Relaxed point defects in Pb2Ti3O8 (C2/m)

Each is one defect in a periodic cell, named by the atoms that it adds and removes. Nearby atoms may have rearranged, and its site needn't be the most stable one. Unless it was free, the lattice is the bulk crystal's, which may come from another functional.

One interstitial Br atom (BrO40Pb10Ti15, charge -1), loosely relaxed in r2SCAN+rVV10:
66
Lattice="-7.8605 -2.9997 4.7954 2.5994 -2.9997 9.6758 -6.1068 8.9991 -0.0283" pbc="T T T"
O -1.226 1.409 0.606
O -5.815 3 1.843
O -5.812 6.034 2.302
Ti -7.144 7.452 2.335
Ti -6.977 4.543 2.444
O -8.326 5.984 2.58
O -2.047 2.982 2.682
O -2.19 -0.01 2.9
Pb -4.018 3.213 3.947
Pb -10.116 5.885 4.004
O -6.338 1.729 4.297
O -6.536 4.385 4.33
O -6.401 -1.664 4.38
O -0.632 -1.411 4.383
Ti -7.782 -2.903 4.812
Ti -7.817 2.926 4.829
Ti -1.831 -0.078 4.851
O -3.207 1.445 5.176
O -3.244 -1.382 5.376
O -8.909 1.436 5.352
O -9.062 4.247 5.378
Pb -5.589 6.047 5.588
Pb -5.497 0.004 5.767
Pb -11.626 3.885 6.271
O -7.473 -3.055 6.775
O -1.734 0.105 6.78
O -7.316 2.905 6.764
Ti -2.765 1.783 6.942
O -4.002 3.39 7.045
O -7.419 6.056 7.041
O -7.395 -0.109 7.222
Ti -2.887 -1.685 7.279
Ti -8.683 -1.473 7.324
Ti -8.631 1.379 7.264
Ti -8.421 4.48 7.256
O -9.891 5.62 7.441
O -9.8 2.91 7.734
O -3.817 6.205 7.735
O -4.6 -1.136 7.876
O -4.056 1.137 8.038
Pb 0.529 -0.108 8.788
Pb -5.648 2.931 8.773
Pb -5.725 -2.961 8.889
O -2.368 -1.215 9.072
O -8.027 4.338 9.126
O -8.353 -1.734 9.213
O -8.122 1.636 9.171
Ti -3.916 -0.11 9.505
Br -1.578 1.615 9.672
Ti -9.406 3.009 9.674
O -10.819 1.847 10.053
O -10.592 4.508 10.178
O -4.864 4.704 10.19
O -4.998 -1.393 10.345
O -5.026 1.279 10.338
Pb -1.17 -2.835 10.385
Pb -7.325 -0.039 10.554
O -9.093 3.024 11.606
O -9.314 0.132 11.774
O -2.922 -2.937 11.941
Ti -10.507 1.6 12.025
Ti -4.2 -4.382 12.063
Ti -4.19 -1.516 12.177
O -5.436 -2.994 12.338
O -5.624 -0.045 12.657
O -10.175 1.635 13.924

One interstitial Br atom (BrO40Pb10Ti15, charge +1), relaxed in r2SCAN+rVV10:
66
Lattice="-7.8605 -2.9997 4.7954 2.5994 -2.9997 9.6758 -6.1068 8.9991 -0.0283" pbc="T T T"
O -1.227 1.374 0.544
O -5.831 2.975 1.85
Br -3.813 2.967 2.242
O -5.771 5.958 2.196
Ti -7.072 4.595 2.354
Ti -6.991 7.442 2.366
O -8.298 6.032 2.483
O -1.952 2.981 2.733
O -2.078 0.022 2.879
Pb -10.156 6.019 3.986
O -6.531 -1.651 4.239
O -6.703 1.589 4.208
O -6.734 4.381 4.226
O -0.477 -1.403 4.289
Ti -8.051 2.98 4.69
Ti -1.775 0.037 4.798
Pb -4.523 3.007 5.068
O -3.066 -1.316 5.315
O -9.229 1.588 5.335
O -9.282 4.305 5.298
O -2.928 1.42 5.368
O -2.874 4.536 5.372
Pb -5.608 -0.044 5.514
Pb -11.678 2.958 5.616
Pb -5.695 6.022 5.557
O -7.467 2.998 6.63
O -7.429 -3.038 6.716
O -1.357 -0.034 6.764
O -7.36 -0.014 7.038
O -7.494 5.995 6.98
Ti -2.648 -1.572 7.202
Ti -8.576 -1.508 7.227
Ti -8.564 1.482 7.201
Ti -8.765 4.545 7.197
O -3.911 -3.02 7.338
Ti -2.471 1.523 7.304
O -3.789 2.996 7.434
O -3.914 0.005 7.654
O -9.945 2.951 7.681
O -3.834 5.947 7.705
Pb -5.783 -3.087 8.819
Pb -5.748 3.04 8.815
Pb 0.349 -0.073 8.854
O -8.175 -1.734 9.091
O -2.323 -1.411 9.101
O -8.151 1.704 9.056
O -8.325 4.375 9.05
O -2.253 1.299 9.168
Ti -3.662 -0.041 9.521
Ti -9.586 2.934 9.585
Ti -3.504 5.989 9.611
O -4.931 -1.366 10.126
O -4.905 1.338 10.123
O -10.896 4.269 10.116
O -4.78 4.648 10.148
Pb -1.272 -3.005 10.43
Pb -7.286 -0.018 10.402
O -9.168 2.997 11.549
O -3.159 -3.003 11.826
Ti -4.368 -4.507 12.004
Ti -4.465 -1.636 12.033
O -9.099 -0.04 12.001
Ti -10.335 1.429 12.089
O -5.682 -3.084 12.168
O -5.738 -0.029 12.479
O -9.992 1.662 13.957

One interstitial Br atom (BrO40Pb10Ti15, charge +3), loosely relaxed in r2SCAN+rVV10:
66
Lattice="-7.8605 -2.9997 4.7954 2.5994 -2.9997 9.6758 -6.1068 8.9991 -0.0283" pbc="T T T"
O -1.276 1.418 0.51
O -5.721 2.981 1.82
O -5.712 5.984 2.128
Br -3.761 3.015 2.194
Ti -6.985 4.552 2.345
Ti -6.95 7.431 2.344
O -8.198 5.95 2.627
O -1.933 3.013 2.688
O -2.124 0.029 2.823
O -8.091 2.955 2.941
Pb -10.081 5.909 3.987
O -6.525 -1.788 4.211
O -0.504 -1.339 4.248
O -6.228 1.685 4.325
O -6.24 4.272 4.346
Ti -1.836 -0.017 4.69
Ti -7.825 2.96 4.843
Pb -4.509 2.998 4.844
O -3.221 1.335 5.238
O -3.176 4.625 5.227
O -3.06 -1.403 5.293
O -8.939 1.547 5.315
O -8.956 4.365 5.289
Pb -11.753 2.985 5.498
Pb -5.517 -0.228 5.597
Pb -5.565 6.164 5.633
O -7.463 -3.03 6.672
O -1.486 0.064 6.692
O -7.347 2.977 6.762
O -7.328 -0.052 7.131
O -4.082 2.986 7.094
O -7.426 6.025 7.089
Ti -2.6 -1.587 7.208
Ti -8.564 -1.502 7.226
Ti -2.642 1.514 7.204
Ti -2.664 4.456 7.22
Ti -8.664 4.554 7.234
Ti -8.493 1.449 7.263
O -3.851 -3.052 7.358
O -9.889 2.955 7.623
O -3.989 -0.053 7.662
O -3.943 6.011 7.669
Pb -5.724 -3.023 8.795
Pb 0.41 0.032 8.837
Pb -5.792 2.976 8.854
O -8.309 -1.682 9.109
O -2.252 -1.315 9.08
O -2.415 1.431 9.071
O -8.227 1.639 9.142
O -8.302 4.315 9.097
Ti -3.637 -0.047 9.5
Ti -9.65 2.977 9.514
Ti -3.627 6.001 9.563
O -10.871 4.349 10.108
O -4.815 -1.415 10.215
O -4.894 1.287 10.235
O -4.907 4.672 10.179
Pb -1.167 -2.978 10.409
Pb -7.377 -0.061 10.478
O -9.308 2.873 11.505
O -9.327 -0.028 11.824
O -3.064 -3.05 11.877
Ti -4.302 -4.489 12.045
Ti -4.32 -1.631 12.046
O -5.559 -3.017 12.316
O -10.274 1.507 13.862

One interstitial Br atom (BrO40Pb10Ti15, atomic moments summing to 0.9 μB), loosely relaxed in r2SCAN+rVV10:
66
Lattice="-7.8605 -2.9997 4.7954 2.5994 -2.9997 9.6758 -6.1068 8.9991 -0.0283" pbc="T T T"
O -1.124 1.421 0.6
Br -3.722 2.944 1.988
O -5.824 5.919 2.136
Ti -7.13 4.573 2.321
Ti -7.034 7.436 2.339
O -8.35 6.06 2.451
O -2.012 0.031 2.894
Pb -10.166 5.993 4.002
O -6.469 -1.656 4.247
O -6.698 1.61 4.165
O -6.783 4.388 4.188
O -0.469 -1.477 4.293
Ti -8.031 2.952 4.704
Ti -1.704 -0.012 4.819
Pb -4.308 3.036 4.776
Ti -13.881 6.002 4.788
O -3.047 -1.316 5.298
O -2.851 1.418 5.331
O -9.298 4.262 5.312
O -9.142 1.528 5.403
Pb -5.515 0.011 5.455
Pb -11.719 2.902 5.611
Pb -5.721 5.93 5.563
O -7.412 3.049 6.616
O -7.356 -3.091 6.717
O -1.366 -0.04 6.789
O -7.187 -0.015 7.034
O -7.496 6.009 6.975
Ti -2.669 -1.59 7.211
Ti -8.779 4.51 7.17
O -3.918 -3.038 7.3
Ti -8.476 -1.474 7.284
Ti -8.455 1.436 7.25
Ti -2.499 1.523 7.292
O -3.811 3.013 7.315
O -3.963 0.007 7.598
O -9.873 2.949 7.713
O -3.795 5.949 7.719
O -9.532 -0.013 7.791
Pb -5.763 3.118 8.748
Pb -5.8 -3.166 8.799
Pb 0.404 -0.085 8.895
O -8.032 -1.845 9.121
O -2.428 -1.41 9.095
O -7.981 1.801 9.08
O -8.288 4.425 9.059
O -2.389 1.323 9.161
Ti -3.804 -0.027 9.484
Ti -9.457 2.974 9.625
O -5.054 -1.387 10.073
O -5.054 1.349 10.059
O -10.841 4.242 10.139
O -10.604 1.529 10.156
O -4.78 4.701 10.152
Pb -1.283 -2.931 10.436
Pb -7.289 -0.03 10.428
O -3.475 -0.011 11.47
O -9.118 3.002 11.577
O -3.175 -2.971 11.799
Ti -4.37 -4.509 12.009
Ti -4.493 -1.613 12.002
O -9.118 -0.062 12.062
Ti -10.358 1.418 12.078
O -5.692 -3.116 12.172
O -5.851 -0.051 12.516
O -9.988 1.633 13.967

One interstitial Br atom (BrO40Pb10Ti15, charge +2, atomic moments summing to 0.9 μB), loosely relaxed in r2SCAN+rVV10:
66
Lattice="-7.8605 -2.9997 4.7954 2.5994 -2.9997 9.6758 -6.1068 8.9991 -0.0283" pbc="T T T"
O -1.253 1.39 0.531
O -5.784 2.977 1.845
Br -3.798 2.995 2.199
O -5.736 5.974 2.169
Ti -7.027 4.587 2.363
Ti -6.969 7.44 2.366
O -8.25 6 2.565
O -1.955 2.997 2.698
O -2.092 0.019 2.863
Pb -10.146 5.975 3.981
O -6.527 -1.708 4.227
O -0.47 -1.368 4.281
O -6.501 1.634 4.252
O -6.518 4.337 4.268
Ti -1.803 0.008 4.766
Ti -7.964 2.987 4.753
Pb -4.536 2.998 4.946
O -3.059 -1.366 5.306
O -3.059 1.366 5.317
O -9.103 1.579 5.315
O -9.154 4.335 5.289
O -3.025 4.586 5.313
Pb -5.574 -0.14 5.557
Pb -11.704 2.987 5.566
Pb -5.649 6.096 5.607
O -7.443 -3.023 6.707
O -1.409 0.006 6.742
O -7.423 2.994 6.688
O -7.475 6.005 7.037
O -7.351 -0.028 7.081
Ti -2.642 -1.581 7.208
Ti -8.58 -1.506 7.235
Ti -8.535 1.468 7.229
Ti -8.731 4.551 7.222
Ti -2.546 1.516 7.258
O -3.925 2.986 7.288
O -3.895 -3.03 7.351
O -3.955 -0.028 7.665
O -9.932 2.951 7.653
O -3.889 5.975 7.699
Pb -5.772 -3.063 8.819
Pb 0.366 -0.035 8.844
Pb -5.78 3.024 8.852
O -8.24 -1.7 9.106
O -2.305 -1.374 9.103
O -2.329 1.36 9.125
O -8.203 1.674 9.094
O -8.34 4.352 9.073
Ti -3.667 -0.045 9.522
Ti -9.642 2.948 9.549
Ti -3.56 6.003 9.601
O -10.904 4.307 10.118
O -4.9 -1.377 10.174
O -4.898 1.329 10.178
O -4.821 4.653 10.171
Pb -1.243 -3.017 10.419
Pb -7.323 -0.022 10.45
O -9.235 2.939 11.53
O -3.133 -3.022 11.841
O -9.21 -0.034 11.92
Ti -4.358 -4.503 12.02
Ti -4.413 -1.631 12.052
Ti -10.418 1.45 12.056
O -5.637 -3.051 12.245
O -5.645 -0.024 12.539
O -10.108 1.597 13.911
